Relaxed structures: Pb(111) on S-ended Ti2SC(0001) (211 MAX structure)

The metal film is strained to fit the substrate, and the learned potential PET-MAD placed it. DFT then relaxed the substrate's upper half and the film's two nearest planes, with the rest of the film rigid.

The strained film alone (28 Pb atoms), relaxed in r2SCAN+rVV10:
28
Lattice="-4.7932 -8.302 0 9.5863 0 0 0 0 31.7197" pbc="T T F"
Pb -2.875 -6.409 17.715
Pb 3.762 -3.795 17.73
Pb 1.04 -1.59 17.73
Pb 4.489 -0.415 17.722
Pb 3.017 -7.718 17.781
Pb 0.338 -5.112 17.757
Pb 7.224 -2.842 17.759
Pb -4.41 -7.952 20.333
Pb 2.448 -5.586 20.303
Pb -0.975 -6.781 20.374
Pb 5.814 -4.375 20.353
Pb -0.316 -3.209 20.398
Pb 3.104 -2.001 20.392
Pb 6.498 -0.837 20.413
Pb 1.052 -7.157 23.183
Pb 4.475 -5.971 23.183
Pb -1.687 -4.785 23.183
Pb 1.736 -3.599 23.183
Pb 5.16 -2.413 23.183
Pb 8.584 -1.227 23.183
Pb 2.421 -0.041 23.183
Pb 3.106 -7.552 26.043
Pb -3.057 -6.366 26.043
Pb 0.367 -5.18 26.043
Pb 3.791 -3.994 26.043
Pb 7.214 -2.808 26.043
Pb 1.052 -1.622 26.043
Pb 4.475 -0.436 26.043

The substrate's slab alone (18 C, 18 S and 36 Ti atoms), relaxed in r2SCAN+rVV10:
72
Lattice="-4.7932 -8.302 0 9.5863 0 0 0 0 31.7197" pbc="T T F"
Ti -3.196 -7.379 5.5
Ti -0.001 -7.379 5.5
Ti 3.195 -7.379 5.5
Ti -1.598 -4.612 5.5
Ti 1.597 -4.612 5.5
Ti 4.793 -4.612 5.5
Ti 0 -1.845 5.5
Ti 3.195 -1.845 5.5
Ti 6.39 -1.845 5.5
C -3.195 -5.534 6.503
C 0 -5.534 6.503
C 3.195 -5.534 6.503
C -1.598 -2.767 6.503
C 1.598 -2.767 6.503
C 4.793 -2.767 6.503
C 0 0 6.503
C 3.195 0 6.503
C 6.391 0 6.503
Ti -1.598 -6.457 7.686
Ti 1.598 -6.457 7.686
Ti 4.793 -6.457 7.686
Ti 0 -3.69 7.686
Ti 3.196 -3.69 7.686
Ti 6.391 -3.69 7.686
Ti 1.598 -0.922 7.686
Ti 4.793 -0.922 7.686
Ti 7.989 -0.922 7.686
S -3.195 -7.38 9.363
S 0 -7.38 9.363
S 3.196 -7.38 9.363
S -1.598 -4.612 9.363
S 1.598 -4.612 9.363
S 4.793 -4.612 9.363
S 0 -1.845 9.363
S 3.195 -1.845 9.363
S 6.391 -1.845 9.363
Ti -1.598 -6.457 11.053
Ti 1.598 -6.457 11.053
Ti 4.793 -6.457 11.053
Ti 0 -3.69 11.053
Ti 3.195 -3.69 11.053
Ti 6.391 -3.69 11.053
Ti 1.598 -0.922 11.053
Ti 4.793 -0.922 11.053
Ti 7.989 -0.922 11.053
C -3.196 -5.535 12.146
C 0 -5.535 12.146
C 3.195 -5.535 12.146
C -1.598 -2.768 12.146
C 1.597 -2.768 12.146
C 4.793 -2.768 12.146
C 0 0 12.146
C 3.195 0 12.146
C 6.391 0 12.146
Ti -3.196 -7.38 13.4
Ti -0.001 -7.38 13.4
Ti 3.195 -7.38 13.4
Ti -1.599 -4.612 13.4
Ti 1.597 -4.612 13.4
Ti 4.792 -4.612 13.4
Ti -0.001 -1.845 13.4
Ti 3.195 -1.845 13.4
Ti 6.39 -1.845 13.4
S -1.598 -6.457 14.904
S 1.597 -6.457 14.904
S 4.793 -6.457 14.904
S 0 -3.69 14.904
S 3.195 -3.69 14.904
S 6.391 -3.69 14.904
S 1.597 -0.922 14.904
S 4.793 -0.922 14.904
S 7.988 -0.922 14.904

The strained film alone (28 Pb atoms), relaxed in r2SCAN+rVV10:
28
Lattice="-4.7932 -8.302 0 9.5863 0 0 0 0 31.7197" pbc="T T F"
Pb 3.107 -7.562 17.389
Pb -3.056 -6.376 17.389
Pb 0.368 -5.19 17.389
Pb 3.792 -4.004 17.389
Pb 7.216 -2.818 17.389
Pb 1.053 -1.632 17.389
Pb 4.477 -0.446 17.389
Pb -4.425 -7.958 20.017
Pb -1.001 -6.772 20.017
Pb 2.423 -5.586 20.017
Pb 5.846 -4.4 20.017
Pb -0.316 -3.214 20.017
Pb 3.107 -2.028 20.017
Pb 6.531 -0.842 20.017
Pb 1.053 -7.166 22.852
Pb 4.477 -5.98 22.852
Pb -1.686 -4.794 22.852
Pb 1.738 -3.608 22.852
Pb 5.162 -2.422 22.852
Pb 8.585 -1.236 22.852
Pb 2.423 -0.05 22.852
Pb 3.107 -7.562 25.712
Pb -3.055 -6.376 25.712
Pb 0.369 -5.19 25.712
Pb 3.792 -4.004 25.712
Pb 7.216 -2.818 25.712
Pb 1.053 -1.632 25.712
Pb 4.477 -0.446 25.712
